Relaxed point defects in AlTaO4 (Pbcn)

Each is one defect in a periodic cell, named by the atoms that it adds and removes. Nearby atoms may have rearranged, and its site needn't be the most stable one. Unless it was free, the lattice is the bulk crystal's, which may come from another functional.

One interstitial Mn atom (Al16MnO64Ta16, charge +3, atomic moments summing to 1.9 μB), loosely relaxed in r2SCAN:
97
Lattice="0 0 -9.5181 8.9454 0 -4.7591 0 -11.2861 0" pbc="T T T"
Al 6.72 -4.909 -13.091
Ta 6.72 -1.894 -13.091
O 7.951 -9.184 -12.347
O 7.761 -6.305 -12.27
O 7.731 -3.528 -12.291
O 7.908 -0.626 -12.256
O 5.507 -10.642 -11.523
O 5.689 -7.745 -11.503
O 5.68 -5.003 -11.541
O 5.496 -2.099 -11.503
Ta 6.692 -9.287 -10.916
Ta 2.247 -9.34 -10.712
Al 2.246 -6.349 -10.712
Al 6.727 -6.346 -10.713
Ta 4.474 -3.744 -10.744
Al 4.463 -0.736 -10.724
O 3.401 -10.656 -9.918
O 3.288 -7.755 -9.903
O 7.721 -7.784 -9.917
O 3.298 -4.993 -9.888
O 7.766 -5.013 -9.883
O 3.499 -2.105 -9.891
O 7.939 -2.102 -9.907
O 7.867 -10.602 -9.823
O 1.233 -6.269 -9.162
O 5.686 -6.31 -9.164
O 5.53 -9.297 -9.104
O 1.027 -9.157 -9.123
O 5.709 -3.568 -9.135
O 1.246 -3.528 -9.13
O 1.06 -0.65 -9.142
O 5.509 -0.622 -9.107
Al 0.041 -10.573 -8.34
Al 4.235 -10.552 -8.338
Mn 6.722 -10.631 -8.332
Ta 0.09 -7.494 -8.302
Ta 4.486 -7.51 -8.305
Al 6.72 -4.955 -8.332
Al 2.278 -4.893 -8.331
Ta 6.72 -2.071 -8.332
Ta 2.241 -1.922 -8.326
O 7.912 -9.297 -7.559
O 7.933 -0.623 -7.557
O 3.429 -9.147 -7.538
O 3.303 -6.284 -7.5
O 7.754 -6.31 -7.501
O 7.73 -3.568 -7.529
O 3.27 -3.528 -7.521
O 3.414 -0.635 -7.469
O 1.017 -10.627 -6.751
O 5.574 -10.602 -6.842
O 1.214 -5.009 -6.791
O 5.674 -5.013 -6.782
O 1.016 -2.122 -6.756
O 5.501 -2.103 -6.758
O 5.719 -7.785 -6.748
O 1.232 -7.746 -6.741
Ta 2.248 -9.408 -5.953
Al 2.247 -6.354 -5.953
Al 6.712 -6.346 -5.952
Ta 0.012 -3.76 -5.973
Al 0.007 -0.764 -5.962
Ta 4.482 -3.76 -5.932
Al 4.488 -0.763 -5.944
Ta 6.748 -9.286 -5.749
O 3.478 -10.627 -5.153
O 3.262 -7.745 -5.164
O 7.751 -7.745 -5.161
O 3.478 -2.121 -5.15
O 7.944 -2.099 -5.161
O 7.933 -10.642 -5.141
O 3.28 -5.01 -5.114
O 7.76 -5.003 -5.124
O 1.066 -9.147 -4.367
O 1.191 -6.284 -4.406
O 5.679 -6.305 -4.394
O 1.225 -3.528 -4.384
O 5.708 -3.529 -4.374
O 1.081 -0.635 -4.437
O 5.532 -0.625 -4.409
O 5.489 -9.184 -4.316
Al 0.26 -10.552 -3.568
Al 4.454 -10.573 -3.564
Ta 0.008 -7.51 -3.6
Ta 4.404 -7.494 -3.605
Al 2.216 -4.892 -3.574
Ta 2.254 -1.922 -3.579
O 3.468 -9.157 -2.781
O 3.248 -3.528 -2.775
O 3.435 -0.65 -2.763
O 3.261 -6.27 -2.742
O 1.094 -10.657 -1.987
O 1.207 -7.755 -2.002
O 1.196 -4.992 -2.018
O 0.996 -2.105 -2.013
Ta 0.02 -3.745 -1.161
Al 0.032 -0.736 -1.181

One interstitial Mn atom (Al16MnO64Ta16, charge +1), loosely relaxed in r2SCAN:
97
Lattice="0 0 -9.5181 8.9454 0 -4.7591 0 -11.2861 0" pbc="T T T"
Al 6.721 -4.908 -13.091
Ta 6.722 -1.894 -13.09
O 7.952 -9.174 -12.296
O 7.756 -6.289 -12.265
O 7.727 -3.529 -12.284
O 7.916 -0.641 -12.259
O 5.515 -10.638 -11.524
O 5.707 -7.761 -11.502
O 5.678 -5.001 -11.538
O 5.492 -2.105 -11.508
Ta 6.712 -9.376 -10.731
Ta 2.247 -9.343 -10.711
Al 2.247 -6.354 -10.712
Al 6.718 -6.373 -10.715
Ta 4.495 -3.746 -10.704
Al 4.464 -0.727 -10.73
O 7.978 -10.659 -9.858
O 3.397 -10.65 -9.904
O 7.721 -7.769 -9.891
O 3.28 -7.746 -9.91
O 3.288 -4.995 -9.884
O 7.759 -5.01 -9.882
O 3.477 -2.103 -9.909
O 7.951 -2.105 -9.901
O 1.215 -6.292 -9.159
O 5.679 -6.284 -9.161
O 5.472 -0.599 -9.153
O 1.022 -9.171 -9.134
O 5.468 -9.225 -9.071
O 1.23 -3.54 -9.137
O 5.707 -3.534 -9.135
O 1.047 -0.645 -9.14
Al 0.009 -10.551 -8.324
Al 4.245 -10.562 -8.313
Mn 6.718 -10.593 -8.332
Ta 0.014 -7.537 -8.323
Ta 4.478 -7.504 -8.323
Al 2.241 -4.914 -8.334
Al 6.719 -4.911 -8.332
Ta 2.221 -1.935 -8.347
Ta 6.722 -1.922 -8.332
O 7.973 -9.226 -7.594
O 3.414 -9.143 -7.545
O 3.288 -6.279 -7.499
O 7.761 -6.284 -7.504
O 3.259 -3.539 -7.532
O 7.732 -3.535 -7.53
O 3.385 -0.661 -7.479
O 7.968 -0.598 -7.511
O 5.461 -10.66 -6.806
O 1.043 -10.632 -6.763
O 5.718 -7.769 -6.774
O 1.207 -5.002 -6.78
O 5.681 -5.01 -6.782
O 1.016 -2.13 -6.757
O 5.489 -2.105 -6.763
O 1.225 -7.744 -6.746
Ta 2.248 -9.382 -5.954
Al 2.247 -6.369 -5.953
Ta 0.011 -3.755 -5.952
Ta 4.484 -3.755 -5.952
Ta 8.943 -3.747 -5.959
Al 0.035 -0.758 -5.96
Ta 6.727 -9.377 -5.932
Al 6.722 -6.373 -5.95
Al 4.462 -0.759 -5.943
O 7.733 -7.761 -5.164
O 3.27 -7.744 -5.161
O 7.947 -2.104 -5.157
O 3.452 -10.632 -5.141
O 7.926 -10.637 -5.14
O 3.289 -5.002 -5.127
O 7.762 -5.002 -5.127
O 3.479 -2.13 -5.147
O 5.488 -9.175 -4.368
O 1.081 -9.146 -4.362
O 1.206 -6.279 -4.407
O 5.684 -6.288 -4.4
O 1.235 -3.539 -4.373
O 5.713 -3.53 -4.38
O 1.112 -0.661 -4.427
O 5.525 -0.642 -4.404
Al 0.25 -10.562 -3.59
Al 4.487 -10.551 -3.58
Ta 0.018 -7.505 -3.584
Ta 4.48 -7.538 -3.582
Al 2.254 -4.913 -3.573
Ta 2.27 -1.933 -3.556
O 3.472 -9.172 -2.77
O 3.263 -3.539 -2.77
O 3.447 -0.645 -2.766
O 3.279 -6.293 -2.748
O 1.099 -10.649 -2
O 1.214 -7.746 -1.996
O 1.206 -4.995 -2.024
O 1.016 -2.104 -1.995
Al 0.031 -0.727 -1.175

One interstitial Mn atom (Al16MnO64Ta16, charge +5, atomic moments summing to 3.8 μB), loosely relaxed in r2SCAN:
97
Lattice="0 0 -9.5181 8.9454 0 -4.7591 0 -11.2861 0" pbc="T T T"
O 7.948 -9.186 -12.373
O 7.755 -6.305 -12.267
O 7.72 -3.531 -12.301
O 7.904 -0.628 -12.256
O 5.508 -10.648 -11.516
O 5.675 -7.742 -11.5
O 5.672 -5.004 -11.537
O 5.496 -2.1 -11.491
Ta 6.698 -9.272 -10.964
Ta 4.453 -3.756 -10.77
Ta 8.921 -3.778 -10.754
Ta 2.237 -9.349 -10.707
Al 6.715 -6.357 -10.713
Al 8.939 -0.765 -10.724
Al 4.48 -0.727 -10.708
O 3.409 -10.664 -9.906
O 3.278 -7.762 -9.894
O 7.711 -7.793 -9.916
O 3.288 -4.984 -9.881
O 7.751 -5.019 -9.877
O 3.519 -2.102 -9.87
O 7.929 -2.113 -9.907
O 7.857 -10.572 -9.815
O 1.224 -6.256 -9.167
O 5.671 -6.324 -9.166
O 1.047 -0.652 -9.157
O 5.548 -9.313 -9.092
O 1.023 -9.158 -9.128
O 5.686 -3.587 -9.128
O 1.248 -3.518 -9.128
O 5.569 -0.592 -9.058
Al 0.042 -10.57 -8.349
Al 4.197 -10.549 -8.311
Mn 6.71 -10.55 -8.33
Ta 0.093 -7.489 -8.302
Ta 4.459 -7.497 -8.286
Al 6.71 -5.009 -8.33
Al 2.27 -4.893 -8.33
Ta 6.71 -2.174 -8.33
Ta 2.237 -1.897 -8.345
O 7.872 -9.313 -7.568
O 7.851 -0.592 -7.603
O 3.415 -9.136 -7.536
O 3.293 -6.264 -7.492
O 7.748 -6.324 -7.494
O 7.734 -3.588 -7.533
O 3.249 -3.516 -7.496
O 3.408 -0.642 -7.453
O 1.007 -10.63 -6.751
O 5.563 -10.571 -6.846
O 1.206 -5.005 -6.795
O 5.668 -5.019 -6.784
O 0.993 -2.131 -6.772
O 5.492 -2.113 -6.752
O 5.708 -7.792 -6.744
O 1.223 -7.742 -6.741
Ta 2.237 -9.406 -5.951
Al 2.236 -6.357 -5.95
Al 8.941 -0.727 -5.952
Al 6.703 -6.357 -5.947
Ta 4.495 -3.777 -5.908
Al 4.48 -0.766 -5.936
Ta 6.723 -9.273 -5.696
O 3.467 -10.629 -5.15
O 3.25 -7.742 -5.159
O 7.745 -7.743 -5.159
O 7.923 -2.1 -5.171
O 7.913 -10.648 -5.144
O 3.266 -5.004 -5.106
O 7.747 -5.004 -5.123
O 3.478 -2.131 -5.131
O 1.059 -9.136 -4.366
O 1.18 -6.264 -4.409
O 5.664 -6.305 -4.392
O 1.224 -3.516 -4.405
O 5.698 -3.531 -4.359
O 1.067 -0.641 -4.448
O 5.516 -0.627 -4.405
O 5.473 -9.186 -4.287
Al 4.433 -10.57 -3.553
Al 0.277 -10.55 -3.589
Ta 0.015 -7.497 -3.613
Ta 4.381 -7.489 -3.6
Al 2.204 -4.893 -3.571
Al 6.709 -4.924 -3.571
Ta 2.241 -1.897 -3.558
Ta 6.709 -1.888 -3.573
O 3.454 -9.158 -2.771
O 3.225 -3.518 -2.773
O 3.251 -6.256 -2.734
O 3.428 -0.651 -2.744
O 1.066 -10.664 -1.995
O 1.198 -7.763 -2.009
O 1.185 -4.985 -2.02
O 0.955 -2.103 -2.032
Al 2.237 -6.357 -1.191
Ta 0.02 -3.756 -1.132

One interstitial Mn atom (Al16MnO64Ta16, charge +7, atomic moments summing to 3.8 μB), loosely relaxed in r2SCAN:
97
Lattice="0 0 -9.5181 8.9454 0 -4.7591 0 -11.2861 0" pbc="T T T"
Al 6.708 -4.931 -13.082
Ta 6.72 -1.858 -13.075
O 7.951 -9.185 -12.372
O 7.752 -6.303 -12.265
O 7.703 -3.523 -12.285
O 7.918 -0.624 -12.238
O 5.507 -10.657 -11.535
O 5.677 -7.749 -11.499
O 5.668 -5.004 -11.548
O 5.493 -2.107 -11.513
Ta 6.691 -9.296 -10.962
Ta 4.45 -3.767 -10.765
Al 6.707 -6.358 -10.718
Ta 8.909 -3.794 -10.74
Al 8.944 -0.759 -10.706
Al 4.493 -0.723 -10.71
O 3.415 -10.667 -9.9
O 3.272 -7.761 -9.898
O 7.715 -7.783 -9.912
O 3.285 -4.99 -9.878
O 7.749 -5.03 -9.872
O 3.525 -2.101 -9.889
O 7.944 -2.126 -9.903
O 7.866 -10.568 -9.809
O 1.216 -6.253 -9.174
O 5.674 -6.333 -9.17
O 1.046 -0.654 -9.161
O 5.555 -9.306 -9.096
O 1.028 -9.151 -9.131
O 5.69 -3.586 -9.137
O 1.25 -3.511 -9.137
O 5.571 -0.594 -9.063
Ta 2.267 -1.896 -8.388
Al 0.06 -10.566 -8.338
Al 4.199 -10.55 -8.301
Mn 6.711 -10.543 -8.329
Ta 0.085 -7.48 -8.301
Ta 4.439 -7.497 -8.298
Al 6.709 -5.013 -8.331
Al 2.254 -4.891 -8.33
Ta 6.709 -2.16 -8.33
O 7.867 -9.306 -7.561
O 7.852 -0.593 -7.596
O 3.413 -9.128 -7.538
O 3.286 -6.263 -7.495
O 7.742 -6.333 -7.489
O 7.727 -3.588 -7.522
O 3.238 -3.509 -7.506
O 3.405 -0.647 -7.453
O 5.558 -10.568 -6.848
O 1.197 -5 -6.797
O 5.665 -5.033 -6.792
O 0.991 -2.132 -6.784
O 1.015 -10.634 -6.745
O 5.702 -7.784 -6.746
O 1.216 -7.74 -6.735
O 5.484 -2.125 -6.749
Al 2.233 -6.353 -5.951
Ta 4.477 -3.792 -5.977
Al 8.926 -0.722 -5.95
Ta 2.239 -9.412 -5.947
Al 6.704 -6.359 -5.942
Al 4.486 -0.76 -5.946
Ta 6.731 -9.296 -5.695
O 3.467 -10.634 -5.153
O 3.257 -7.736 -5.165
O 7.74 -7.745 -5.16
O 7.917 -10.656 -5.12
O 3.268 -4.992 -5.108
O 7.731 -4.995 -5.112
O 3.498 -2.138 -5.106
O 7.927 -2.105 -5.144
O 1.063 -9.128 -4.36
O 1.183 -6.261 -4.407
O 5.662 -6.301 -4.394
O 1.237 -3.503 -4.416
O 5.718 -3.523 -4.398
O 1.079 -0.647 -4.442
O 5.514 -0.63 -4.414
O 5.472 -9.183 -4.286
Al 4.423 -10.567 -3.56
Al 0.278 -10.55 -3.596
Ta 0.033 -7.496 -3.601
Ta 4.386 -7.48 -3.597
Al 2.216 -4.889 -3.574
Ta 2.225 -1.892 -3.508
O 3.45 -9.152 -2.768
O 3.221 -3.514 -2.768
O 3.249 -6.255 -2.731
O 3.429 -0.646 -2.738
O 1.06 -10.669 -1.996
O 1.199 -7.762 -2.004
O 1.18 -4.988 -2.029
O 0.947 -2.106 -2.015
Ta 2.237 -9.368 -1.19
Al 2.234 -6.355 -1.193
Ta 0.022 -3.765 -1.138

One interstitial Mn atom (Al16MnO64Ta16, charge +2, atomic moments summing to 1 μB), loosely relaxed in r2SCAN:
97
Lattice="0 0 -9.5181 8.9454 0 -4.7591 0 -11.2861 0" pbc="T T T"
Al 6.721 -4.909 -13.09
O 7.953 -9.186 -12.325
O 7.762 -6.298 -12.266
O 7.728 -3.528 -12.286
O 7.904 -0.629 -12.255
O 5.511 -10.64 -11.525
O 5.706 -7.756 -11.494
O 5.682 -5.001 -11.537
O 5.496 -2.1 -11.506
Ta 6.709 -9.316 -10.878
Al 2.26 -6.353 -10.719
Al 6.729 -6.353 -10.711
Ta 4.485 -3.74 -10.728
Al 4.466 -0.731 -10.723
O 3.405 -10.65 -9.912
O 3.292 -7.754 -9.908
O 7.728 -7.772 -9.906
O 3.299 -4.995 -9.888
O 7.765 -5.007 -9.879
O 3.485 -2.104 -9.901
O 7.936 -2.099 -9.899
O 7.896 -10.598 -9.815
O 1.232 -6.277 -9.167
O 5.688 -6.298 -9.16
O 5.538 -9.279 -9.078
O 1.026 -9.168 -9.129
O 5.705 -3.55 -9.132
O 1.237 -3.539 -9.135
O 1.056 -0.648 -9.142
O 5.484 -0.617 -9.119
Al 0.031 -10.569 -8.339
Al 4.246 -10.571 -8.325
Mn 6.721 -10.616 -8.252
Ta 0.058 -7.505 -8.338
Ta 4.489 -7.515 -8.316
Al 2.267 -4.903 -8.335
Al 6.72 -4.928 -8.329
Ta 6.705 -1.995 -8.33
Ta 2.228 -1.936 -8.336
O 3.427 -9.151 -7.55
O 7.972 -9.233 -7.56
O 3.3 -6.286 -7.505
O 7.759 -6.293 -7.499
O 3.264 -3.535 -7.527
O 7.727 -3.548 -7.523
O 3.383 -0.652 -7.472
O 7.944 -0.616 -7.517
O 1.017 -10.63 -6.753
O 5.473 -10.638 -6.797
O 5.724 -7.78 -6.762
O 1.226 -7.747 -6.754
O 1.21 -5.003 -6.789
O 5.677 -5.016 -6.778
O 1.008 -2.12 -6.755
O 5.487 -2.105 -6.755
Ta 2.241 -9.396 -5.965
Al 2.242 -6.36 -5.961
Ta 0.014 -3.751 -5.963
Al 0.002 -0.754 -5.954
Ta 6.743 -9.358 -5.871
Al 6.72 -6.367 -5.947
Ta 4.485 -3.758 -5.942
Al 4.457 -0.765 -5.94
O 3.269 -7.742 -5.175
O 7.949 -2.106 -5.155
O 3.449 -10.63 -5.144
O 7.932 -10.647 -5.138
O 7.736 -7.759 -5.15
O 3.284 -5.007 -5.125
O 7.765 -5.008 -5.122
O 3.469 -2.128 -5.147
O 1.083 -9.136 -4.371
O 1.204 -6.28 -4.41
O 5.683 -6.296 -4.394
O 1.229 -3.532 -4.378
O 5.709 -3.531 -4.376
O 1.078 -0.642 -4.426
O 5.522 -0.638 -4.406
O 5.492 -9.178 -4.346
Al 4.469 -10.56 -3.579
Al 0.25 -10.536 -3.585
Ta 0.013 -7.502 -3.592
Ta 4.436 -7.526 -3.619
Al 2.238 -4.903 -3.578
Ta 2.258 -1.923 -3.569
Ta 6.719 -1.894 -3.576
O 3.473 -9.165 -2.777
O 3.28 -6.286 -2.751
O 3.257 -3.531 -2.774
O 3.44 -0.647 -2.765
O 1.097 -10.653 -1.998
O 1.22 -7.748 -1.997
O 1.207 -4.995 -2.023
O 1.008 -2.106 -2.004
Ta 2.25 -9.341 -1.197
Ta 0.01 -3.749 -1.184
Al 0.039 -0.735 -1.178

One interstitial Mn atom (Al16MnO64Ta16, charge +4, atomic moments summing to 2.9 μB), loosely relaxed in r2SCAN:
97
Lattice="0 0 -9.5181 8.9454 0 -4.7591 0 -11.2861 0" pbc="T T T"
Al 6.72 -4.909 -13.091
Ta 6.72 -1.893 -13.091
O 7.958 -9.185 -12.377
O 7.763 -6.308 -12.273
O 7.734 -3.527 -12.294
O 7.908 -0.62 -12.258
O 5.51 -10.644 -11.515
O 5.684 -7.741 -11.502
O 5.68 -5.001 -11.54
O 5.503 -2.098 -11.493
Ta 6.705 -9.275 -10.968
Ta 4.453 -3.746 -10.775
Ta 2.247 -9.348 -10.712
Al 2.247 -6.351 -10.712
Al 6.727 -6.347 -10.718
Al 4.477 -0.735 -10.718
O 3.418 -10.659 -9.91
O 3.29 -7.763 -9.897
O 7.722 -7.793 -9.922
O 3.302 -4.991 -9.888
O 7.764 -5.02 -9.88
O 3.527 -2.1 -9.873
O 7.936 -2.106 -9.905
O 7.866 -10.569 -9.817
O 1.239 -6.26 -9.166
O 5.685 -6.326 -9.168
O 5.555 -9.31 -9.094
O 1.034 -9.158 -9.128
O 5.701 -3.589 -9.134
O 1.256 -3.525 -9.128
O 1.065 -0.656 -9.15
O 5.579 -0.586 -9.061
Al 0.054 -10.579 -8.35
Al 4.208 -10.554 -8.316
Mn 6.719 -10.551 -8.333
Ta 0.106 -7.485 -8.303
Ta 4.472 -7.498 -8.29
Al 6.72 -5.004 -8.332
Al 2.288 -4.886 -8.33
Ta 6.72 -2.182 -8.332
Ta 2.248 -1.918 -8.317
O 7.883 -9.31 -7.571
O 7.861 -0.586 -7.604
O 3.426 -9.138 -7.539
O 3.304 -6.272 -7.495
O 7.755 -6.326 -7.497
O 7.74 -3.589 -7.531
O 3.274 -3.525 -7.518
O 3.419 -0.636 -7.455
O 1.015 -10.626 -6.75
O 5.573 -10.569 -6.847
O 1.215 -5.011 -6.796
O 5.676 -5.02 -6.785
O 1.017 -2.127 -6.761
O 5.504 -2.106 -6.759
O 5.717 -7.793 -6.743
O 1.234 -7.744 -6.741
Ta 2.248 -9.407 -5.952
Al 2.247 -6.351 -5.953
Ta 0.016 -3.767 -5.978
Al 0.003 -0.775 -5.972
Al 6.713 -6.348 -5.947
Ta 4.479 -3.767 -5.927
Al 4.491 -0.775 -5.933
Ta 6.735 -9.275 -5.697
O 3.48 -10.626 -5.154
O 3.26 -7.744 -5.164
O 7.756 -7.742 -5.162
O 7.937 -2.098 -5.172
O 7.93 -10.644 -5.149
O 3.28 -5.012 -5.11
O 7.76 -5.002 -5.125
O 3.477 -2.128 -5.145
O 1.075 -0.635 -4.45
O 1.069 -9.138 -4.366
O 1.191 -6.272 -4.411
O 5.677 -6.307 -4.391
O 1.221 -3.524 -4.388
O 5.706 -3.528 -4.37
O 5.533 -0.62 -4.407
O 5.483 -9.185 -4.288
Al 0.286 -10.554 -3.589
Al 4.442 -10.579 -3.555
Ta 0.023 -7.498 -3.615
Ta 4.389 -7.485 -3.603
Al 2.207 -4.886 -3.576
Ta 2.247 -1.917 -3.588
O 3.461 -9.158 -2.777
O 3.238 -3.525 -2.777
O 3.43 -0.655 -2.755
O 3.256 -6.26 -2.739
O 1.076 -10.659 -1.994
O 1.205 -7.763 -2.009
O 1.193 -4.991 -2.018
O 0.968 -2.099 -2.032
Al 0.017 -0.734 -1.187
Ta 0.041 -3.746 -1.13

One interstitial Mn atom (Al16MnO64Ta16, charge +6, atomic moments summing to 1.1 μB), loosely relaxed in r2SCAN:
97
Lattice="0 0 -9.5181 8.9454 0 -4.7591 0 -11.2861 0" pbc="T T T"
Al 8.939 -10.614 -13.081
O 7.918 -9.185 -12.377
O 7.72 -6.285 -12.265
O 7.686 -3.507 -12.302
O 7.888 -0.657 -12.23
O 5.471 -10.656 -11.53
O 5.621 -7.745 -11.51
O 5.657 -4.995 -11.543
O 5.428 -2.082 -11.523
Ta 6.667 -9.279 -10.932
Ta 8.901 -3.761 -10.764
Al 6.698 -6.349 -10.716
Ta 4.446 -3.752 -10.745
Al 4.426 -0.715 -10.737
Al 8.932 -0.701 -10.605
Ta 2.228 -9.292 -10.522
O 3.439 -10.649 -9.881
O 7.808 -10.582 -9.889
O 7.717 -7.791 -9.932
O 3.302 -7.735 -9.899
O 3.266 -4.987 -9.886
O 7.749 -5.011 -9.893
O 3.501 -2.082 -9.882
O 7.945 -2.118 -9.886
O 1.208 -6.268 -9.16
O 5.688 -6.317 -9.17
O 1.036 -0.655 -9.177
O 5.63 -9.324 -9.077
O 5.683 -3.61 -9.132
O 1.234 -3.497 -9.125
O 5.607 -0.579 -9.054
O 1.007 -9.175 -9.043
Al 4.352 -10.574 -8.319
Mn 6.934 -10.555 -8.324
Ta 0.004 -7.454 -8.33
Ta 4.493 -7.467 -8.282
Al 6.76 -5.017 -8.321
Al 2.253 -4.875 -8.336
Ta 6.667 -2.152 -8.327
Ta 2.248 -1.878 -8.335
O 3.476 -9.144 -7.601
O 7.806 -9.245 -7.502
O 7.783 -6.358 -7.512
O 3.291 -6.264 -7.508
O 7.725 -3.584 -7.51
O 3.242 -3.512 -7.521
O 7.779 -0.669 -7.539
O 3.416 -0.603 -7.454
O 0.986 -10.647 -6.756
O 5.587 -10.575 -6.82
O 1.209 -7.717 -6.762
O 1.19 -4.993 -6.802
O 5.681 -5.046 -6.791
O 0.987 -2.091 -6.754
O 5.461 -2.134 -6.751
O 5.726 -7.799 -6.739
Ta 2.198 -9.329 -6.144
Al 6.738 -6.36 -5.961
Al 2.228 -6.328 -5.96
Ta 4.474 -3.791 -5.959
Al 4.448 -0.792 -5.937
Ta 6.687 -9.341 -5.676
O 7.73 -7.759 -5.152
O 3.27 -7.729 -5.21
O 3.466 -2.15 -5.151
O 7.928 -10.654 -5.136
O 3.323 -10.573 -5.066
O 3.261 -5.012 -5.113
O 7.746 -5.006 -5.109
O 7.931 -2.077 -5.147
O 1.128 -9.144 -4.427
O 1.178 -6.3 -4.415
O 5.65 -6.308 -4.405
O 1.192 -3.573 -4.395
O 5.692 -3.519 -4.387
O 1.155 -0.657 -4.397
O 5.494 -0.597 -4.43
O 5.439 -9.166 -4.266
Al 4.513 -10.578 -3.558
Al 1.933 -10.513 -3.576
Ta 0.05 -7.582 -3.625
Ta 4.372 -7.473 -3.637
Al 2.191 -4.954 -3.577
Al 6.669 -4.902 -3.584
Ta 2.206 -2.075 -3.621
Ta 6.673 -1.875 -3.557
O 3.294 -9.283 -2.832
O 3.234 -3.58 -2.772
O 3.295 -0.572 -2.818
O 3.231 -6.287 -2.734
O 1.092 -10.568 -1.991
O 1.199 -7.774 -1.98
O 1.175 -4.99 -2.018
O 0.957 -2.106 -2.024
Al 0.025 -0.674 -1.278
Al 2.217 -6.343 -1.194
Ta 0.021 -3.753 -1.144
